Relaxed structures from a DFT study of Mg on Ti's site at the prismatic ⟨a⟩ edge dislocation in Ti (P63/mmc)

They can include metastable forms and reference structures, such as a clean host or a free molecule. Learned potentials proposed many of the starting structures, and made any amorphous part.

The defect in the dipole's cell (MgTi647), relaxed in PBEsol with the first 420 atoms held:
648
Lattice="39.0903 0 0 1.3669 30.2865 0 0 0 9.1859" pbc="T T T"
Ti 35.373 1.464 0.001
Ti 38.375 1.549 0.001
Ti 2.349 1.72 0.001
Ti 17.387 1.731 0.001
Ti 5.351 1.794 0.001
Ti 8.366 1.8 0.001
Ti 11.387 1.804 0.001
Ti 14.396 1.802 0.001
Ti 30.874 3.868 0.001
Ti 33.861 3.909 0.001
Ti 21.937 4.013 0.001
Ti 36.849 3.979 0.001
Ti 0.764 4.079 0.001
Ti 18.945 4.115 0.001
Ti 3.854 4.269 0.001
Ti 6.862 4.295 0.001
Ti 9.87 4.295 0.001
Ti 12.877 4.305 0.001
Ti 15.878 4.289 0.001
Ti 26.432 6.398 0.001
Ti 29.382 6.362 0.001
Ti 32.337 6.375 0.001
Ti 35.302 6.436 0.001
Ti 23.477 6.478 0.001
Ti 38.282 6.525 0.001
Ti 2.228 6.642 0.002
Ti 20.506 6.574 0.001
Ti 17.483 6.685 0.001
Ti 5.391 6.898 0.001
Ti 8.375 6.884 0.002
Ti 11.351 6.891 0.001
Ti 14.333 6.92 0.001
Ti 27.943 8.894 0.002
Ti 30.827 8.877 0.002
Ti 33.71 8.913 0.002
Ti 25.071 8.961 0.001
Ti 36.578 9 0.001
Ti 22.211 9.059 0.001
Ti 39.423 9.109 0.001
Ti 19.377 9.171 0.001
Ti 3.113 9.296 0.001
Ti 16.602 9.344 0.001
Ti 5.839 9.607 0.001
Ti 8.523 9.632 0
Ti 11.192 9.638 0.001
Ti 13.875 9.627 0
Ti 29.385 11.42 0.002
Ti 32.224 11.43 0.001
Ti 26.554 11.479 0.002
Ti 35.054 11.508 0.001
Ti 23.729 11.575 0.001
Ti 37.869 11.627 0.001
Ti 20.923 11.703 0.001
Ti 1.561 11.802 0.001
Ti 18.141 11.864 0.001
Ti 4.327 12.024 0.001
Ti 15.372 12.058 0
Ti 7.117 12.158 0
Ti 9.85 12.176 0
Ti 12.583 12.172 0
Ti 36.386 14.142 0.001
Ti 39.161 14.312 0.001
Ti 19.621 14.385 0.001
Ti 2.85 14.49 0
Ti 16.836 14.532 0
Ti 5.649 14.619 0
Ti 14.035 14.642 0
Ti 8.451 14.713 0
Ti 11.234 14.721 0
Ti 37.693 16.821 0.001
Ti 1.383 16.986 0.001
Ti 4.19 17.102 0
Ti 15.478 17.134 0
Ti 7.008 17.199 0
Ti 12.66 17.216 0
Ti 9.834 17.254 0
Ti 38.987 19.47 0.001
Ti 2.712 19.585 0
Ti 5.546 19.679 0
Ti 8.393 19.742 0
Ti 14.098 19.705 0
Ti 11.25 19.751 0
Ti 1.205 22.046 0.001
Ti 4.048 22.139 0
Ti 6.919 22.209 0
Ti 9.806 22.24 0
Ti 12.693 22.23 0
Ti 15.567 22.177 0
Ti 2.381 24.583 0.001
Ti 5.343 24.656 0.001
Ti 8.299 24.703 0.001
Ti 11.252 24.716 0.001
Ti 14.201 24.69 0
Ti 39.858 26.967 0.001
Ti 3.774 27.076 0.001
Ti 6.763 27.138 0.001
Ti 15.732 27.129 0.001
Ti 9.754 27.17 0.001
Ti 12.748 27.167 0.001
Ti 38.268 29.313 0.001
Ti 2.236 29.48 0.001
Ti 5.241 29.573 0.001
Ti 8.236 29.614 0.001
Ti 11.249 29.623 0.001
Ti 14.257 29.614 0.001
Ti 17.243 29.571 0.001
Ti 36.899 0.769 2.298
Ti 0.867 0.935 2.298
Ti 3.864 1.004 2.298
Ti 6.856 1.041 2.298
Ti 9.875 1.048 2.298
Ti 12.889 1.037 2.298
Ti 15.872 0.995 2.297
Ti 32.376 3.125 2.298
Ti 35.368 3.178 2.298
Ti 20.412 3.292 2.297
Ti 38.373 3.281 2.298
Ti 2.346 3.454 2.298
Ti 5.339 3.489 2.298
Ti 8.357 3.471 2.298
Ti 11.383 3.473 2.298
Ti 14.395 3.491 2.297
Ti 17.376 3.454 2.297
Ti 24.949 5.619 2.298
Ti 27.9 5.572 2.298
Ti 30.854 5.567 2.298
Ti 33.814 5.604 2.298
Ti 22 5.694 2.297
Ti 36.776 5.669 2.298
Ti 0.678 5.772 2.298
Ti 19.022 5.796 2.297
Ti 3.771 5.925 2.298
Ti 6.843 5.861 2.298
Ti 9.865 5.852 2.298
Ti 12.887 5.869 2.298
Ti 15.95 5.94 2.297
Ti 29.377 8.042 2.298
Ti 23.627 8.146 2.298
Ti 26.494 8.072 2.298
Ti 32.266 8.056 2.298
Ti 35.148 8.111 2.298
Ti 20.787 8.239 2.297
Ti 38.002 8.199 2.298
Ti 1.756 8.311 2.298
Ti 7.156 8.42 2.299
Ti 9.861 8.409 2.297
Ti 12.566 8.43 2.298
Ti 17.958 8.35 2.297
Ti 4.507 8.522 2.297
Ti 15.214 8.545 2.297
Ti 27.948 10.547 2.298
Ti 30.805 10.533 2.298
Ti 25.107 10.613 2.298
Ti 33.66 10.571 2.298
Ti 22.278 10.708 2.297
Ti 36.501 10.655 2.298
Ti 19.467 10.822 2.297
Ti 39.325 10.765 2.298
Ti 3.027 10.933 2.298
Ti 8.491 11.031 2.296
Ti 11.216 11.036 2.297
Ti 16.682 10.976 2.297
Ti 5.783 11.106 2.297
Ti 13.925 11.126 2.296
Ti 35.032 13.135 2.298
Ti 37.844 13.247 2.298
Ti 20.94 13.322 2.297
Ti 1.539 13.408 2.297
Ti 18.159 13.468 2.297
Ti 4.312 13.583 2.297
Ti 15.382 13.616 2.296
Ti 7.101 13.678 2.296
Ti 9.845 13.676 2.296
Ti 12.59 13.691 2.296
Ti 36.382 15.738 2.298
Ti 39.16 15.911 2.297
Ti 2.842 16.089 2.297
Ti 16.836 16.133 2.297
Ti 5.642 16.208 2.297
Ti 14.029 16.231 2.296
Ti 8.444 16.283 2.297
Ti 11.225 16.29 2.296
Ti 1.352 18.601 2.297
Ti 4.16 18.729 2.297
Ti 6.988 18.82 2.297
Ti 12.653 18.835 2.297
Ti 15.484 18.76 2.297
Ti 9.82 18.866 2.297
Ti 2.621 21.239 2.297
Ti 5.482 21.335 2.297
Ti 8.358 21.395 2.297
Ti 11.242 21.402 2.297
Ti 14.12 21.357 2.297
Ti 39.953 23.716 2.297
Ti 3.851 23.811 2.297
Ti 15.668 23.847 2.297
Ti 6.816 23.886 2.297
Ti 9.772 23.919 2.297
Ti 12.721 23.905 2.297
Ti 2.291 26.268 2.297
Ti 5.279 26.346 2.297
Ti 8.265 26.399 2.297
Ti 11.247 26.414 2.297
Ti 14.226 26.38 2.297
Ti 39.85 28.698 2.297
Ti 3.764 28.789 2.297
Ti 6.75 28.849 2.297
Ti 15.731 28.833 2.297
Ti 9.744 28.885 2.297
Ti 12.745 28.879 2.297
Ti 35.373 1.464 4.594
Ti 38.375 1.549 4.594
Ti 2.349 1.72 4.594
Ti 17.387 1.73 4.594
Ti 5.351 1.794 4.594
Ti 8.366 1.8 4.594
Ti 11.387 1.803 4.594
Ti 14.396 1.802 4.594
Ti 30.874 3.868 4.594
Ti 33.861 3.909 4.594
Ti 21.937 4.013 4.594
Ti 36.849 3.979 4.594
Ti 0.764 4.079 4.594
Ti 18.945 4.115 4.594
Ti 3.854 4.269 4.594
Ti 6.862 4.295 4.594
Ti 9.87 4.295 4.594
Ti 12.877 4.305 4.594
Ti 15.878 4.289 4.594
Ti 26.432 6.398 4.594
Ti 29.382 6.362 4.594
Ti 32.337 6.375 4.594
Ti 35.302 6.436 4.594
Ti 23.477 6.478 4.594
Ti 38.282 6.525 4.594
Ti 2.228 6.642 4.595
Ti 20.506 6.574 4.594
Ti 17.483 6.685 4.594
Ti 5.39 6.898 4.594
Ti 8.375 6.884 4.595
Ti 11.351 6.89 4.594
Ti 14.332 6.92 4.594
Ti 27.943 8.894 4.594
Ti 30.827 8.877 4.595
Ti 33.71 8.913 4.595
Ti 25.071 8.961 4.594
Ti 36.578 9 4.594
Ti 22.211 9.059 4.594
Ti 39.423 9.109 4.594
Ti 19.377 9.171 4.594
Ti 3.113 9.296 4.594
Ti 16.602 9.344 4.594
Ti 5.839 9.607 4.594
Ti 8.523 9.632 4.593
Ti 11.192 9.638 4.594
Ti 13.875 9.628 4.593
Ti 29.385 11.419 4.595
Ti 32.224 11.43 4.594
Ti 26.554 11.479 4.594
Ti 35.054 11.508 4.594
Ti 23.729 11.575 4.594
Ti 37.869 11.626 4.594
Ti 20.923 11.703 4.594
Ti 1.561 11.802 4.594
Ti 18.142 11.864 4.594
Ti 4.327 12.024 4.593
Ti 15.372 12.058 4.593
Ti 7.117 12.158 4.593
Ti 9.85 12.176 4.593
Ti 12.583 12.172 4.593
Ti 36.386 14.142 4.594
Ti 39.161 14.313 4.594
Ti 19.621 14.385 4.594
Ti 2.85 14.49 4.593
Ti 16.836 14.532 4.593
Ti 5.649 14.619 4.593
Ti 14.035 14.642 4.593
Ti 8.451 14.714 4.593
Ti 11.234 14.721 4.593
Ti 37.693 16.821 4.594
Ti 1.383 16.986 4.594
Ti 4.19 17.102 4.593
Ti 15.478 17.134 4.593
Ti 7.008 17.199 4.593
Ti 12.66 17.216 4.593
Ti 9.834 17.254 4.593
Ti 38.987 19.47 4.594
Ti 2.712 19.585 4.593
Ti 5.546 19.679 4.593
Ti 8.393 19.742 4.593
Ti 14.098 19.705 4.593
Ti 11.25 19.751 4.593
Ti 1.205 22.046 4.594
Ti 4.048 22.139 4.593
Ti 6.919 22.209 4.593
Ti 9.806 22.24 4.593
Ti 12.693 22.23 4.593
Ti 15.567 22.177 4.593
Ti 2.381 24.582 4.593
Ti 5.343 24.656 4.594
Ti 8.299 24.703 4.593
Ti 11.252 24.716 4.593
Ti 14.201 24.69 4.593
Ti 39.858 26.967 4.594
Ti 3.774 27.076 4.594
Ti 6.763 27.138 4.594
Ti 15.732 27.129 4.594
Ti 9.754 27.17 4.594
Ti 12.748 27.167 4.594
Ti 38.268 29.313 4.594
Ti 2.236 29.48 4.594
Ti 5.241 29.573 4.594
Ti 8.236 29.614 4.594
Ti 11.249 29.623 4.594
Ti 14.257 29.615 4.594
Ti 17.243 29.571 4.594
Ti 36.899 0.769 6.89
Ti 0.867 0.935 6.891
Ti 3.864 1.004 6.89
Ti 6.856 1.041 6.891
Ti 9.875 1.048 6.891
Ti 12.889 1.037 6.89
Ti 15.872 0.995 6.89
Ti 32.376 3.125 6.891
Ti 35.368 3.178 6.891
Ti 20.412 3.292 6.89
Ti 38.373 3.281 6.891
Ti 2.346 3.454 6.891
Ti 5.339 3.489 6.891
Ti 8.357 3.471 6.891
Ti 11.383 3.473 6.891
Ti 14.395 3.491 6.89
Ti 17.376 3.454 6.89
Ti 24.949 5.619 6.891
Ti 27.901 5.572 6.891
Ti 30.854 5.567 6.891
Ti 33.814 5.604 6.891
Ti 22 5.694 6.89
Ti 36.776 5.669 6.891
Ti 0.678 5.773 6.891
Ti 19.022 5.796 6.89
Ti 3.771 5.925 6.891
Ti 6.843 5.861 6.89
Ti 9.865 5.852 6.891
Ti 12.887 5.869 6.891
Ti 15.95 5.94 6.89
Ti 29.377 8.042 6.891
Ti 23.627 8.146 6.891
Ti 26.494 8.072 6.891
Ti 32.266 8.056 6.891
Ti 35.148 8.111 6.891
Ti 20.787 8.239 6.89
Ti 38.002 8.199 6.891
Ti 1.756 8.311 6.891
Ti 7.156 8.42 6.893
Ti 9.861 8.409 6.89
Ti 12.566 8.43 6.89
Ti 17.958 8.35 6.89
Ti 4.507 8.522 6.89
Ti 15.214 8.545 6.89
Ti 27.948 10.547 6.891
Ti 30.805 10.533 6.891
Ti 25.107 10.613 6.891
Ti 33.66 10.571 6.891
Ti 22.278 10.708 6.89
Ti 36.501 10.655 6.891
Ti 19.467 10.822 6.89
Ti 39.325 10.765 6.891
Ti 3.027 10.933 6.891
Ti 8.491 11.031 6.889
Ti 11.216 11.037 6.89
Ti 16.682 10.977 6.89
Ti 5.783 11.106 6.89
Ti 13.925 11.126 6.889
Ti 35.033 13.135 6.891
Ti 37.844 13.247 6.891
Ti 20.94 13.322 6.89
Ti 1.539 13.408 6.89
Ti 18.159 13.468 6.89
Ti 4.312 13.583 6.89
Ti 15.382 13.616 6.889
Ti 7.101 13.678 6.889
Ti 9.845 13.676 6.89
Ti 12.59 13.691 6.889
Ti 36.382 15.738 6.891
Ti 39.16 15.911 6.89
Ti 2.842 16.089 6.89
Ti 16.835 16.133 6.89
Ti 5.642 16.209 6.89
Ti 14.029 16.231 6.89
Ti 8.444 16.283 6.89
Ti 11.226 16.29 6.89
Ti 1.352 18.601 6.89
Ti 4.16 18.729 6.89
Ti 6.988 18.82 6.89
Ti 12.653 18.835 6.89
Ti 15.484 18.76 6.89
Ti 9.82 18.866 6.89
Ti 2.621 21.239 6.89
Ti 5.482 21.335 6.89
Ti 8.358 21.395 6.89
Ti 11.242 21.402 6.89
Ti 14.12 21.357 6.89
Ti 39.953 23.716 6.89
Ti 3.851 23.811 6.89
Ti 15.668 23.847 6.89
Ti 6.816 23.886 6.89
Ti 9.772 23.919 6.89
Ti 12.721 23.905 6.89
Ti 2.291 26.268 6.89
Ti 5.279 26.346 6.89
Ti 8.265 26.399 6.89
Ti 11.247 26.414 6.89
Ti 14.226 26.38 6.89
Ti 39.85 28.698 6.89
Ti 3.764 28.789 6.89
Ti 6.75 28.849 6.89
Ti 15.731 28.832 6.89
Ti 9.744 28.885 6.89
Ti 12.745 28.879 6.89
Ti 26.39 1.423 0.004
Ti 29.389 1.388 -0.001
Ti 32.388 1.412 0.001
Ti 23.408 1.484 0
Ti 20.422 1.573 0
Ti 24.913 3.933 0.001
Ti 27.894 3.876 0.002
Ti 27.992 14.006 0.004
Ti 30.788 13.967 0.002
Ti 33.587 14.032 0.001
Ti 25.191 14.1 0
Ti 22.4 14.228 0.001
Ti 26.635 16.628 0.008
Ti 32.142 16.568 0.002
Ti 34.924 16.655 0.001
Ti 18.288 17.034 0.004
Ti 28.067 19.175 0.01
Ti 30.763 19.222 0.004
Ti 36.208 19.306 0.003
Ti 22.559 19.402 0.021
Ti 19.758 19.526 0.002
Ti 29.42 21.846 0.031
Ti 37.465 21.936 0
Ti 18.427 22.094 0.003
Ti 35.358 24.34 0.003
Ti 29.28 24.438 0.028
Ti 32.3 24.416 0.003
Ti 23.083 24.455 0.03
Ti 38.477 24.482 0
Ti 24.738 26.798 0.002
Ti 27.725 26.79 0.025
Ti 36.795 26.793 0.001
Ti 18.709 27.058 0.004
Ti 29.248 29.234 0.002
Ti 32.277 29.228 0.001
Ti 23.259 29.326 0.007
Ti 35.275 29.254 0
Ti 20.232 29.476 0
Ti 26.752 21.727 0.171
Ti 24.87 0.691 2.298
Ti 27.88 0.666 2.298
Ti 30.896 0.659 2.298
Ti 33.896 0.685 2.298
Ti 21.881 0.772 2.297
Ti 18.854 0.92 2.297
Ti 26.384 3.134 2.298
Ti 29.381 3.106 2.298
Ti 23.403 3.19 2.298
Ti 29.374 13.034 2.298
Ti 26.55 13.099 2.298
Ti 32.212 13.05 2.298
Ti 23.739 13.195 2.297
Ti 30.778 15.538 2.298
Ti 27.979 15.592 2.297
Ti 33.585 15.615 2.298
Ti 25.181 15.689 2.297
Ti 22.399 15.829 2.297
Ti 19.621 15.989 2.297
Ti 29.402 18.061 2.297
Ti 32.135 18.086 2.297
Ti 26.628 18.174 2.297
Ti 34.911 18.201 2.297
Ti 23.879 18.299 2.297
Ti 37.67 18.415 2.297
Ti 21.092 18.506 2.297
Ti 18.303 18.661 2.297
Ti 28.14 20.629 2.297
Ti 30.774 20.626 2.296
Ti 33.422 20.624 2.297
Ti 25.331 20.767 2.297
Ti 36.119 20.928 2.298
Ti 22.641 21.077 2.297
Ti 38.879 21.119 2.298
Ti 19.847 21.174 2.297
Ti 16.987 21.275 2.297
Ti 27.79 23.424 2.298
Ti 30.776 23.387 2.297
Ti 33.752 23.351 2.297
Ti 24.716 23.525 2.298
Ti 36.917 23.606 2.297
Ti 21.586 23.653 2.297
Ti 18.619 23.765 2.297
Ti 26.231 25.976 2.298
Ti 29.282 26.002 2.297
Ti 32.269 25.986 2.297
Ti 35.275 25.986 2.297
Ti 23.175 26.141 2.297
Ti 20.184 26.223 2.297
Ti 38.374 26.166 2.297
Ti 17.199 26.31 2.297
Ti 24.743 28.52 2.297
Ti 27.729 28.494 2.297
Ti 30.762 28.481 2.298
Ti 33.784 28.474 2.298
Ti 36.785 28.529 2.297
Ti 21.69 28.666 2.297
Ti 18.705 28.765 2.297
Ti 26.751 21.726 4.424
Ti 26.39 1.423 4.591
Ti 29.389 1.388 4.596
Ti 32.387 1.412 4.594
Ti 23.408 1.484 4.595
Ti 20.421 1.573 4.595
Ti 24.913 3.933 4.595
Ti 27.894 3.876 4.594
Ti 27.992 14.006 4.592
Ti 30.789 13.967 4.593
Ti 33.587 14.031 4.595
Ti 25.191 14.1 4.596
Ti 22.4 14.228 4.594
Ti 26.635 16.627 4.587
Ti 29.407 16.56 4.596
Ti 32.142 16.568 4.592
Ti 34.924 16.655 4.594
Ti 23.859 16.751 4.605
Ti 21.084 16.903 4.596
Ti 18.288 17.035 4.591
Ti 33.464 19.149 4.596
Ti 28.067 19.176 4.585
Ti 30.764 19.222 4.59
Ti 25.321 19.258 4.629
Ti 36.208 19.306 4.592
Ti 22.559 19.402 4.575
Ti 19.758 19.526 4.593
Ti 16.933 19.625 4.596
Ti 34.734 21.737 4.599
Ti 29.419 21.846 4.568
Ti 24.077 21.892 4.601
Ti 32.095 21.857 4.606
Ti 37.465 21.936 4.596
Ti 21.258 21.997 4.608
Ti 18.427 22.094 4.591
Ti 35.358 24.34 4.591
Ti 26.194 24.364 4.598
Ti 29.28 24.438 4.567
Ti 32.3 24.416 4.592
Ti 20.095 24.549 4.597
Ti 23.083 24.455 4.565
Ti 38.478 24.482 4.594
Ti 17.145 24.629 4.597
Ti 24.738 26.798 4.593
Ti 27.725 26.79 4.571
Ti 30.762 26.809 4.603
Ti 33.797 26.782 4.596
Ti 36.795 26.793 4.594
Ti 21.7 26.949 4.596
Ti 18.708 27.058 4.59
Ti 29.248 29.233 4.593
Ti 32.277 29.228 4.594
Ti 23.259 29.326 4.588
Ti 26.244 29.268 4.6
Ti 35.275 29.254 4.595
Ti 20.232 29.476 4.595
Ti 24.877 0.697 6.89
Ti 27.868 0.663 6.891
Ti 30.896 0.658 6.891
Ti 33.896 0.686 6.891
Ti 21.881 0.768 6.89
Ti 18.851 0.922 6.89
Ti 26.386 3.132 6.891
Ti 29.38 3.107 6.891
Ti 23.401 3.191 6.891
Ti 29.375 13.032 6.891
Ti 32.212 13.048 6.891
Ti 26.55 13.094 6.891
Ti 23.738 13.198 6.89
Ti 30.785 15.529 6.891
Ti 27.978 15.573 6.891
Ti 33.585 15.617 6.891
Ti 25.188 15.689 6.89
Ti 22.396 15.83 6.89
Ti 19.618 15.996 6.89
Ti 26.663 18.138 6.89
Ti 29.399 18.057 6.89
Ti 32.133 18.081 6.89
Ti 34.91 18.203 6.89
Ti 23.866 18.358 6.89
Ti 37.668 18.414 6.89
Ti 21.113 18.525 6.89
Ti 18.311 18.653 6.89
Ti 28.113 20.484 6.89
Ti 30.742 20.598 6.889
Ti 33.405 20.629 6.89
Ti 25.476 20.932 6.89
Ti 36.12 20.919 6.891
Ti 22.686 21.019 6.89
Ti 38.88 21.119 6.891
Ti 19.842 21.169 6.89
Ti 16.991 21.278 6.89
Mg 27.755 23.303 6.89
Ti 30.833 23.381 6.89
Ti 33.755 23.356 6.89
Ti 24.552 23.58 6.891
Ti 36.912 23.604 6.89
Ti 21.621 23.674 6.891
Ti 18.63 23.754 6.89
Ti 26.251 26.032 6.891
Ti 29.211 26.007 6.89
Ti 32.258 25.98 6.891
Ti 35.275 25.985 6.89
Ti 23.174 26.119 6.891
Ti 20.171 26.231 6.89
Ti 38.374 26.167 6.89
Ti 17.202 26.312 6.89
Ti 24.718 28.531 6.89
Ti 27.736 28.475 6.891
Ti 30.754 28.487 6.89
Ti 33.776 28.474 6.891
Ti 36.783 28.527 6.89
Ti 21.697 28.672 6.89
Ti 18.704 28.762 6.89
Ti 29.407 16.56 9.185
Ti 23.859 16.751 9.176
Ti 21.084 16.903 9.184
Ti 33.464 19.149 9.185
Ti 25.321 19.259 9.153
Ti 16.933 19.625 9.184
Ti 34.734 21.737 9.183
Ti 24.077 21.892 9.178
Ti 32.095 21.857 9.176
Ti 21.258 21.997 9.173
Ti 26.195 24.365 9.183
Ti 20.095 24.549 9.183
Ti 17.145 24.629 9.184
Ti 30.761 26.809 9.178
Ti 33.797 26.782 9.185
Ti 21.7 26.949 9.184
Ti 26.244 29.268 9.181
